Relaxed structures: amorphous Be0.7Si0.3O1.3 on 4H-SiC

The learned potential PET-MAD made the insulator by melting and quenching. DFT then relaxed each cell, the stacks only partly.

A periodic stack with two interfaces, and hydrogen caps where the channel is cut (Be38C120H24O82Si136), relaxed in r2SCAN:
400
Lattice="9.2284 5.328 0 -9.2284 5.328 0 0 0 45.2447" pbc="T T T"
Si -6.12 5.302 0.03
Si 3.033 5.288 0.036
Si -4.58 7.95 0.019
Si 1.592 2.583 0.065
Si -3.026 5.242 0.071
Si 0.021 5.377 0.073
Si -1.569 7.95 0.075
Si 1.494 7.971 0.089
C -3.044 1.816 0.425
C 7.663 4.436 0.541
C 0.017 1.708 0.594
C -7.668 4.428 0.633
C -4.595 4.404 0.638
C 4.615 4.426 0.579
C 3.059 7.069 0.636
C -1.482 4.428 0.671
C 1.522 4.401 0.653
C -3.079 7.04 0.668
C -6.094 7.067 0.656
C -0.023 7.114 0.721
Si -3.064 1.787 2.448
Si -0.005 1.759 2.49
Si -7.688 4.442 2.513
Si -4.612 4.431 2.522
Si -1.525 4.433 2.536
Si 1.531 4.433 2.527
Si 4.617 4.436 2.496
Si 7.684 4.445 2.476
Si -6.138 7.095 2.531
Si -3.079 7.089 2.538
Si 3.075 7.099 2.52
Si -0.006 7.105 2.563
C -1.538 0.888 3.142
C 1.538 0.888 3.142
C -6.152 3.552 3.142
C -3.076 3.552 3.142
C 0 3.552 3.142
C 3.076 3.552 3.142
C 6.152 3.552 3.142
C -4.614 6.216 3.142
C -1.538 6.216 3.142
C 1.538 6.216 3.142
C 4.614 6.216 3.142
C 0 8.88 3.142
Si -1.538 0.888 5.036
Si 1.538 0.888 5.036
Si -6.152 3.552 5.036
Si -3.076 3.552 5.036
Si 0 3.552 5.036
Si 3.076 3.552 5.036
Si 6.152 3.552 5.036
Si -4.614 6.216 5.036
Si -1.538 6.216 5.036
Si 1.538 6.216 5.036
Si 4.614 6.216 5.036
Si 0 8.88 5.036
C -3.076 1.776 5.666
C 0 1.776 5.666
C 3.076 1.776 5.666
C -7.69 4.44 5.666
C -4.614 4.44 5.666
C -1.538 4.44 5.666
C 1.538 4.44 5.666
C 4.614 4.44 5.666
C 7.69 4.44 5.666
C -3.076 7.104 5.666
C 0 7.104 5.666
C 3.076 7.104 5.666
Si -3.076 1.776 7.554
Si 0 1.776 7.554
Si 3.076 1.776 7.554
Si -7.69 4.44 7.554
Si -4.614 4.44 7.554
Si -1.538 4.44 7.554
Si 1.538 4.44 7.554
Si 4.614 4.44 7.554
Si 7.69 4.44 7.554
Si -3.076 7.104 7.554
Si 0 7.104 7.554
Si 3.076 7.104 7.554
C 0 0 8.178
C -4.614 2.664 8.178
C -1.538 2.664 8.178
C 1.538 2.664 8.178
C 4.614 2.664 8.178
C -6.152 5.328 8.178
C -3.076 5.328 8.178
C 0 5.328 8.178
C 3.076 5.328 8.178
C 6.152 5.328 8.178
C -1.538 7.992 8.178
C 1.538 7.992 8.178
Si 0 0 10.071
Si -4.614 2.664 10.071
Si -1.538 2.664 10.071
Si 1.538 2.664 10.071
Si 4.614 2.664 10.071
Si -6.152 5.328 10.071
Si -3.076 5.328 10.071
Si 0 5.328 10.071
Si 3.076 5.328 10.071
Si 6.152 5.328 10.071
Si -1.538 7.992 10.071
Si 1.538 7.992 10.071
C -3.076 1.776 10.702
C 0 1.776 10.702
C 3.076 1.776 10.702
C -7.69 4.44 10.702
C -4.614 4.44 10.702
C -1.538 4.44 10.702
C 1.538 4.44 10.702
C 4.614 4.44 10.702
C 7.69 4.44 10.702
C -3.076 7.104 10.702
C 0 7.104 10.702
C 3.076 7.104 10.702
H -3.076 1.776 11.772
H 0 1.776 11.772
H 3.076 1.776 11.772
H -7.69 4.44 11.772
H -4.614 4.44 11.772
H -1.538 4.44 11.772
H 1.538 4.44 11.772
H 4.614 4.44 11.772
H 7.69 4.44 11.772
H -3.076 7.104 11.772
H 0 7.104 11.772
H 3.076 7.104 11.772
H -3.076 1.776 15.632
H 0 1.776 15.632
H 3.076 1.776 15.632
H -7.69 4.44 15.632
H -4.614 4.44 15.632
H -1.538 4.44 15.632
H 1.538 4.44 15.632
H 4.614 4.44 15.632
H 7.69 4.44 15.632
H -3.076 7.104 15.632
H 0 7.104 15.632
H 3.076 7.104 15.632
C -3.076 1.776 16.702
C 0 1.776 16.702
C 3.076 1.776 16.702
C -7.69 4.44 16.702
C -4.614 4.44 16.702
C -1.538 4.44 16.702
C 1.538 4.44 16.702
C 4.614 4.44 16.702
C 7.69 4.44 16.702
C -3.076 7.104 16.702
C 0 7.104 16.702
C 3.076 7.104 16.702
Si 0 0 17.333
Si -4.614 2.664 17.333
Si -1.538 2.664 17.333
Si 1.538 2.664 17.333
Si 4.614 2.664 17.333
Si -6.152 5.328 17.333
Si -3.076 5.328 17.333
Si 0 5.328 17.333
Si 3.076 5.328 17.333
Si 6.152 5.328 17.333
Si -1.538 7.992 17.333
Si 1.538 7.992 17.333
C 0 0 19.227
C -4.614 2.664 19.227
C -1.538 2.664 19.227
C 1.538 2.664 19.227
C 4.614 2.664 19.227
C -6.152 5.328 19.227
C -3.076 5.328 19.227
C 0 5.328 19.227
C 3.076 5.328 19.227
C 6.152 5.328 19.227
C -1.538 7.992 19.227
C 1.538 7.992 19.227
Si -3.076 1.776 19.85
Si 0 1.776 19.85
Si 3.076 1.776 19.85
Si -7.69 4.44 19.85
Si -4.614 4.44 19.85
Si -1.538 4.44 19.85
Si 1.538 4.44 19.85
Si 4.614 4.44 19.85
Si 7.69 4.44 19.85
Si -3.076 7.104 19.85
Si 0 7.104 19.85
Si 3.076 7.104 19.85
C -3.076 1.776 21.738
C 0 1.776 21.738
C 3.076 1.776 21.738
C -7.69 4.44 21.738
C -4.614 4.44 21.738
C -1.538 4.44 21.738
C 1.538 4.44 21.738
C 4.614 4.44 21.738
C 7.69 4.44 21.738
C -3.076 7.104 21.738
C 0 7.104 21.738
C 3.076 7.104 21.738
Si -1.538 0.888 22.368
Si 1.538 0.888 22.368
Si -6.152 3.552 22.368
Si -3.076 3.552 22.368
Si 0 3.552 22.368
Si 3.076 3.552 22.368
Si 6.152 3.552 22.368
Si -4.614 6.216 22.368
Si -1.538 6.216 22.368
Si 1.538 6.216 22.368
Si 4.614 6.216 22.368
Si 0 8.88 22.368
C -1.538 0.888 24.262
C 1.538 0.888 24.262
C -6.152 3.552 24.262
C -3.076 3.552 24.262
C 0 3.552 24.262
C 3.076 3.552 24.262
C 6.152 3.552 24.262
C -4.614 6.216 24.262
C -1.538 6.216 24.262
C 1.538 6.216 24.262
C 4.614 6.216 24.262
C 0 8.88 24.262
Si -3.076 7.108 24.849
Si -3.066 1.777 24.902
Si 0.001 1.78 24.941
Si -7.695 4.442 24.878
Si -4.624 4.439 24.862
Si -1.531 4.446 24.873
Si 1.537 4.439 24.878
Si 4.613 4.444 24.898
Si -6.157 7.098 24.874
Si -0.001 7.107 24.924
Si 3.074 7.116 24.875
Si 7.684 4.443 24.954
C -7.709 4.463 26.734
C -4.638 4.45 26.728
C -1.529 4.48 26.744
C 1.533 4.454 26.749
C -6.159 7.096 26.74
C -3.087 7.124 26.685
C -3.057 1.801 26.788
C 4.593 4.46 26.801
C 3.071 7.15 26.753
C 0.008 1.809 26.918
C 7.667 4.458 26.925
C -0.001 7.12 26.862
Si -3.102 5.361 27.258
Si 3.039 5.377 27.326
Si -4.617 7.975 27.307
Si -4.608 2.693 27.351
Si -1.55 2.739 27.442
Si -6.17 5.329 27.37
Si 0.012 5.324 27.403
Si 1.54 8.047 27.412
Si 1.607 2.7 27.454
Si -9.209 5.327 27.491
Si 6.099 5.377 27.519
Si -1.599 7.961 27.502
O -3.223 5.343 28.887
O -4.605 7.772 28.944
O -4.504 2.689 29.004
O -6.314 5.226 29.024
O 2.925 5.631 28.971
O 1.922 2.86 29.05
O -1.686 3.112 29.075
O 0.173 5.122 29.085
O -8.943 5.191 29.124
O 5.763 5.572 29.112
O -1.902 7.694 29.056
O 1.597 8.254 29.067
Be -3.24 3.757 29.485
Be -3.175 6.894 29.479
Be 4.289 6.47 29.594
Be 3.291 2.82 29.701
Si -7.6 4.449 29.745
Be 1.588 5.427 29.778
Be -0.687 4.03 29.942
Be 5.849 5.631 30.76
O -3.211 4.076 30.968
O 3.645 3.359 31.135
O 4.323 6.037 31.065
O -3.641 6.758 31.054
O -7.459 4.476 31.33
O 1.709 5.408 31.337
Be -4.085 5.249 31.356
O -0.501 4.064 31.472
O 6.118 4.124 31.519
O 6.745 6.71 31.546
Be 3.35 5.011 31.661
Si -4.123 8.186 31.671
Be -2.753 2.913 31.789
Si 0.383 5.096 32.321
Be -6.562 4.64 32.531
Be 7.229 4.552 32.548
O -5.073 4.888 32.471
O -0.561 6.343 32.848
O -0.934 8.914 32.876
Be 6.199 6.759 32.998
O -3.319 2.903 33.293
O 3.675 4.782 33.333
O -4.234 7.846 33.294
Be -4.101 4.204 33.502
O 1.117 4.679 33.735
O 6.724 5.501 33.747
Si -0.866 7.633 33.792
O 2.493 7.037 33.866
Be 4.608 3.817 34.064
Be -3.453 6.748 34.147
O -7.031 4.373 34.2
Si 2.466 5.482 34.2
Be 1.685 8.192 34.276
O -3.765 5.319 34.571
O -2.209 7.429 34.76
O 0.3 7.933 34.916
Si 7.316 5.798 35.252
O -0.711 1.504 35.376
O 5.03 3.85 35.557
Si -6.834 4.957 35.726
O 2.79 5.181 35.757
O -6.767 6.577 35.811
O 6.008 6.499 35.915
O -1.519 9.67 35.884
Be -4.029 5.039 36.018
Be -2.697 8.546 35.98
Be -0.136 8.856 36.169
Be -0.614 2.561 36.408
O -5.434 4.365 36.371
Si 3.941 4.484 36.651
O 1.251 9.638 36.694
O 0.826 2.956 36.995
Si 2.209 2.085 37.215
O -1.363 3.615 37.349
O -3.239 5.431 37.267
O 3.322 3.223 37.42
Si 5.739 6.619 37.509
O -2.863 8.075 37.494
O -0.29 8.106 37.571
O 4.523 5.539 37.73
O -3.925 2.839 37.802
Be -5.17 3.74 37.809
O 0.552 5.543 37.851
Be -2.728 4.011 38.109
Si 0.077 4.06 38.064
Be 0.944 8.944 38.138
O 7.062 6.275 38.292
Si -3.237 6.704 38.33
Be 0.495 6.938 38.344
O -7.119 6.399 38.422
Be -1.567 8.336 38.5
Be -5.826 5.902 39.03
O -5.534 4.371 39.121
O -4.59 6.77 39.143
O 1.375 7.926 39.229
O -1.876 6.8 39.297
O 0.219 3.542 39.534
O -2.882 4.486 39.609
Be 7.151 5.54 39.605
O -1.37 9.472 39.581
Be -4.318 4.298 40.076
Be -2.072 5.615 40.425
Be 0.154 4.236 40.842
O 6.39 6.043 40.849
Be 1.421 7.904 40.818
Be -1.296 8.81 40.941
O -1.069 4.937 41.441
O 4.037 4.936 41.504
O -4.53 4.322 41.624
O 1.707 6.442 41.602
O -0.088 8.156 41.638
O -3.104 6.482 41.679
O -2.794 8.978 41.695
O 2.157 9.086 41.735
O 1.366 3.964 41.833
Si 5.626 5.141 41.889
Si 2.526 5.128 42.112
Be -3.543 5.213 42.372
Si -5.756 3.924 42.64
Be 0.525 6.872 42.737
Si -3.034 7.712 42.714
Be 0.738 9.161 42.735
Be 0.681 3.042 42.95
Be -1.212 4.683 42.993
O -0.858 3.131 43.536
O 5.896 5.408 43.475
O 0.121 10.362 43.517
O -5.975 5.201 43.63
O -4.377 7.874 43.603
O 4.165 8.089 43.566
O 1.733 2.41 43.735
O -2.799 4.99 43.676
O 2.843 5.277 43.677
O -0.069 5.614 43.668
O -1.743 7.773 43.687
O 1.22 7.939 43.729
Si -1.379 2.721 45.133
Si 6.118 5.341 45.119
Si 0.031 10.585 45.118
Si 4.546 7.986 45.188

A periodic stack with two interfaces, and hydrogen caps where the channel is cut (Be38C120H24O82Si136), relaxed in r2SCAN:
400
Lattice="9.2284 5.328 0 -9.2284 5.328 0 0 0 45.4691" pbc="T T T"
Si -1.527 2.587 0.037
Si -3.097 5.341 0.025
Si 6.124 5.314 0.009
Si -9.124 5.375 0.014
Si -1.558 7.968 -0.004
Si -6.113 5.254 0.053
Si 0.008 5.334 0.074
C 3.069 7.101 0.431
C -6.136 7.095 0.516
C -1.501 9.781 0.528
C -1.543 4.414 0.571
C 1.556 4.447 0.641
C -0.017 7.104 0.649
C 0.034 1.792 0.683
C -7.667 4.43 0.695
C -4.579 4.416 0.685
C 4.629 4.41 0.666
C -3.067 7.099 0.668
C 6.155 7.073 0.671
Si 0.008 1.779 2.536
Si -4.606 4.432 2.535
Si -1.543 4.433 2.5
Si 1.544 4.439 2.519
Si 4.616 4.432 2.523
Si -6.149 7.104 2.48
Si -3.075 7.104 2.529
Si -0.003 7.108 2.523
Si 3.074 7.104 2.451
Si 6.15 7.098 2.527
Si -1.529 9.771 2.48
Si 1.541 9.764 2.539
C -1.538 0.888 3.142
C 1.538 0.888 3.142
C -6.152 3.552 3.142
C -3.076 3.552 3.142
C 0 3.552 3.142
C 3.076 3.552 3.142
C 6.152 3.552 3.142
C -4.614 6.216 3.142
C -1.538 6.216 3.142
C 1.538 6.216 3.142
C 4.614 6.216 3.142
C 0 8.88 3.142
Si -1.538 0.888 5.036
Si 1.538 0.888 5.036
Si -6.152 3.552 5.036
Si -3.076 3.552 5.036
Si 0 3.552 5.036
Si 3.076 3.552 5.036
Si 6.152 3.552 5.036
Si -4.614 6.216 5.036
Si -1.538 6.216 5.036
Si 1.538 6.216 5.036
Si 4.614 6.216 5.036
Si 0 8.88 5.036
C -3.076 1.776 5.666
C 0 1.776 5.666
C 3.076 1.776 5.666
C -7.69 4.44 5.666
C -4.614 4.44 5.666
C -1.538 4.44 5.666
C 1.538 4.44 5.666
C 4.614 4.44 5.666
C 7.69 4.44 5.666
C -3.076 7.104 5.666
C 0 7.104 5.666
C 3.076 7.104 5.666
Si -3.076 1.776 7.554
Si 0 1.776 7.554
Si 3.076 1.776 7.554
Si -7.69 4.44 7.554
Si -4.614 4.44 7.554
Si -1.538 4.44 7.554
Si 1.538 4.44 7.554
Si 4.614 4.44 7.554
Si 7.69 4.44 7.554
Si -3.076 7.104 7.554
Si 0 7.104 7.554
Si 3.076 7.104 7.554
C 0 0 8.178
C -4.614 2.664 8.178
C -1.538 2.664 8.178
C 1.538 2.664 8.178
C 4.614 2.664 8.178
C -6.152 5.328 8.178
C -3.076 5.328 8.178
C 0 5.328 8.178
C 3.076 5.328 8.178
C 6.152 5.328 8.178
C -1.538 7.992 8.178
C 1.538 7.992 8.178
Si 0 0 10.071
Si -4.614 2.664 10.071
Si -1.538 2.664 10.071
Si 1.538 2.664 10.071
Si 4.614 2.664 10.071
Si -6.152 5.328 10.071
Si -3.076 5.328 10.071
Si 0 5.328 10.071
Si 3.076 5.328 10.071
Si 6.152 5.328 10.071
Si -1.538 7.992 10.071
Si 1.538 7.992 10.071
C -3.076 1.776 10.702
C 0 1.776 10.702
C 3.076 1.776 10.702
C -7.69 4.44 10.702
C -4.614 4.44 10.702
C -1.538 4.44 10.702
C 1.538 4.44 10.702
C 4.614 4.44 10.702
C 7.69 4.44 10.702
C -3.076 7.104 10.702
C 0 7.104 10.702
C 3.076 7.104 10.702
H -3.076 1.776 11.772
H 0 1.776 11.772
H 3.076 1.776 11.772
H -7.69 4.44 11.772
H -4.614 4.44 11.772
H -1.538 4.44 11.772
H 1.538 4.44 11.772
H 4.614 4.44 11.772
H 7.69 4.44 11.772
H -3.076 7.104 11.772
H 0 7.104 11.772
H 3.076 7.104 11.772
H -3.076 1.776 15.632
H 0 1.776 15.632
H 3.076 1.776 15.632
H -7.69 4.44 15.632
H -4.614 4.44 15.632
H -1.538 4.44 15.632
H 1.538 4.44 15.632
H 4.614 4.44 15.632
H 7.69 4.44 15.632
H -3.076 7.104 15.632
H 0 7.104 15.632
H 3.076 7.104 15.632
C -3.076 1.776 16.702
C 0 1.776 16.702
C 3.076 1.776 16.702
C -7.69 4.44 16.702
C -4.614 4.44 16.702
C -1.538 4.44 16.702
C 1.538 4.44 16.702
C 4.614 4.44 16.702
C 7.69 4.44 16.702
C -3.076 7.104 16.702
C 0 7.104 16.702
C 3.076 7.104 16.702
Si 0 0 17.333
Si -4.614 2.664 17.333
Si -1.538 2.664 17.333
Si 1.538 2.664 17.333
Si 4.614 2.664 17.333
Si -6.152 5.328 17.333
Si -3.076 5.328 17.333
Si 0 5.328 17.333
Si 3.076 5.328 17.333
Si 6.152 5.328 17.333
Si -1.538 7.992 17.333
Si 1.538 7.992 17.333
C 0 0 19.227
C -4.614 2.664 19.227
C -1.538 2.664 19.227
C 1.538 2.664 19.227
C 4.614 2.664 19.227
C -6.152 5.328 19.227
C -3.076 5.328 19.227
C 0 5.328 19.227
C 3.076 5.328 19.227
C 6.152 5.328 19.227
C -1.538 7.992 19.227
C 1.538 7.992 19.227
Si -3.076 1.776 19.85
Si 0 1.776 19.85
Si 3.076 1.776 19.85
Si -7.69 4.44 19.85
Si -4.614 4.44 19.85
Si -1.538 4.44 19.85
Si 1.538 4.44 19.85
Si 4.614 4.44 19.85
Si 7.69 4.44 19.85
Si -3.076 7.104 19.85
Si 0 7.104 19.85
Si 3.076 7.104 19.85
C -3.076 1.776 21.738
C 0 1.776 21.738
C 3.076 1.776 21.738
C -7.69 4.44 21.738
C -4.614 4.44 21.738
C -1.538 4.44 21.738
C 1.538 4.44 21.738
C 4.614 4.44 21.738
C 7.69 4.44 21.738
C -3.076 7.104 21.738
C 0 7.104 21.738
C 3.076 7.104 21.738
Si -1.538 0.888 22.369
Si 1.538 0.888 22.369
Si -6.152 3.552 22.369
Si -3.076 3.552 22.369
Si 0 3.552 22.369
Si 3.076 3.552 22.369
Si 6.152 3.552 22.369
Si -4.614 6.216 22.369
Si -1.538 6.216 22.369
Si 1.538 6.216 22.369
Si 4.614 6.216 22.369
Si 0 8.88 22.369
C -1.538 0.888 24.262
C 1.538 0.888 24.262
C -6.152 3.552 24.262
C -3.076 3.552 24.262
C 0 3.552 24.262
C 3.076 3.552 24.262
C 6.152 3.552 24.262
C -4.614 6.216 24.262
C -1.538 6.216 24.262
C 1.538 6.216 24.262
C 4.614 6.216 24.262
C 0 8.88 24.262
Si -3.073 1.778 24.896
Si -0.002 1.77 24.897
Si 3.064 1.778 24.905
Si -7.687 4.449 24.917
Si -4.617 4.43 24.911
Si -1.55 4.442 24.878
Si 1.541 4.439 24.883
Si 4.602 4.442 24.898
Si 7.69 4.442 24.854
Si -3.076 7.105 24.872
Si -0.004 7.099 24.874
Si 3.082 7.11 24.894
C 7.677 4.441 26.693
C -3.089 7.118 26.737
C -0.016 1.766 26.787
C 3.038 1.794 26.81
C -4.623 4.421 26.817
C -1.577 4.448 26.756
C 1.527 4.45 26.759
C 4.567 4.461 26.823
C -0.017 7.1 26.758
C 3.083 7.13 26.784
C 6.154 7.101 26.802
C -7.694 4.464 26.866
Si -0.032 5.32 27.337
Si 6.146 5.311 27.343
Si -1.553 8.004 27.333
Si -1.545 2.674 27.395
Si 1.487 2.689 27.437
Si 4.599 2.672 27.375
Si 9.176 5.32 27.419
Si -3.096 5.353 27.391
Si 3.02 5.372 27.419
Si 1.517 7.99 27.361
Si -6.128 5.353 27.47
Si 4.64 7.969 27.484
O -1.401 2.819 29.031
O -0.061 5.133 28.965
O 6.28 5.136 28.967
O -3.242 5.525 29.027
O -4.593 7.827 29.003
O 1.474 7.86 28.989
O -1.53 8.184 28.96
O 1.221 2.848 29.072
O 8.927 5.182 29.053
O -5.859 5.518 29.106
O 2.856 5.577 29.072
O 4.781 7.794 29.118
Si -1.613 9.685 29.616
Si -0.12 3.624 29.665
Si -4.525 6.324 29.663
Si 2.113 6.739 29.938
Si 4.755 7.636 30.766
O 3.095 7.571 30.986
O 7.152 4.318 31.116
Be 5.689 4.774 31.081
O -0.254 3.91 31.228
O 1.175 6.274 31.16
O -4.378 6.551 31.238
O 5.169 6.198 31.436
O -3.857 3.536 31.526
Be 0.187 5.286 31.726
O 4.562 3.899 31.825
Be 2.109 7.04 32.314
Si -4.677 7.687 32.409
Be -4.177 4.381 32.752
Be 4.355 5.31 32.762
O 3.228 1.913 33.148
Be -1.351 4.345 33.123
O -0.443 5.626 33.05
O 2.976 5.992 33.137
O 1.434 8.269 33.133
O -5.6 4.601 33.298
Be -6.59 5.842 33.37
O -3.303 7.66 33.37
O -2.891 4.946 33.527
O -1.196 9.32 33.644
Be 6.543 3.802 33.726
O -8.032 5.414 33.739
Si 0.368 9.389 33.849
Be -2.593 6.415 33.933
Be 2.802 8.807 33.871
O 5.288 4.778 34.143
O -1.18 3.286 34.179
Be 2.31 5.567 34.431
Be -0.196 6.261 34.41
Be -2.595 3.789 34.739
O -3.715 2.826 34.854
O -1.561 6.585 35.138
O 1.111 6.2 35.17
O 2.996 8.032 35.203
O 2.9 4.391 35.261
O 0.502 8.771 35.423
Be -0.706 3.318 35.595
Si 4.505 4.697 35.619
Be 1.616 7.579 35.834
Si 4.449 7.774 35.945
O 0.701 2.818 36.059
Be 1.742 4.032 36.275
O -1.831 4.333 36.29
O 4.495 6.182 36.297
O 5.002 3.558 36.579
Si -1.748 5.912 36.657
O -8.239 5.469 36.947
Si 0.483 9.274 37.002
Si 0.602 1.684 37.292
O -4.755 3.393 37.255
O -2.823 6.865 37.437
O 1.548 8.082 37.426
O -1.047 1.617 37.465
O 1.595 4.701 37.618
O -0.554 6.324 37.707
Be -3.955 7.959 37.742
O -0.986 9.037 37.659
Be 0.915 5.953 38.193
Be -1.533 7.57 38.223
O 1.581 2.199 38.426
Be 2 3.632 38.684
Si -4.37 3.363 38.838
Si -1.804 1.779 38.904
O -3.403 2.007 38.888
Be 1.824 8.061 39.116
O 4.897 2.827 39.217
Be -0.849 9.374 39.244
O -3.622 4.675 39.383
O 1.468 6.53 39.53
O 0.687 9.175 39.555
O -1.07 2.954 39.651
O 7.814 5.623 39.706
O 3.4 8.541 39.656
O -1.766 8.064 39.756
O 2.738 4.216 39.892
Be 4.134 3.77 40.178
Be 2.002 5.423 40.434
Be -3.393 8.08 40.474
Be -3.633 5.248 40.807
Be -1.563 7.108 40.931
Be -5.881 4.003 41.048
Be 0.743 9.511 41.004
Be -0.8 3.076 41.1
O 5.063 3.857 41.437
Si 7.928 5.834 41.386
O -3.003 6.712 41.438
O -0.177 1.697 41.726
O -1.073 4.433 41.748
O -4.607 4.517 41.721
O -7.216 4.274 41.753
O 6.56 6.525 41.781
O -0.332 7.006 41.846
O -0.65 9.699 41.833
O 1.478 5.036 41.89
Si -0.037 5.469 42.333
Be 4.988 4.195 42.989
Be -0.389 8.241 42.959
Be 2.004 4.161 43.118
Be -4.517 4.408 43.248
Be -3.15 6.974 43.152
Be 6.253 6.953 43.235
Be 0.084 1.778 43.295
Be -7.467 4.522 43.265
O -4.15 2.815 43.817
O 1.301 2.869 43.784
O 3.197 4.809 43.818
O -1.679 7.822 43.81
O -4.257 8.066 43.795
O 1.015 8.398 43.841
O -1.465 2.189 43.912
O -6.037 4.861 43.931
O 0.096 5.433 43.928
O 5.852 5.395 43.855
O -3.358 5.505 43.864
O -8.68 5.639 43.901
Si -4.539 2.67 45.426
Si 3.119 5.251 45.414
Si -4.557 7.991 45.436
Si 1.45 8.037 45.42
Si 1.527 2.691 45.457
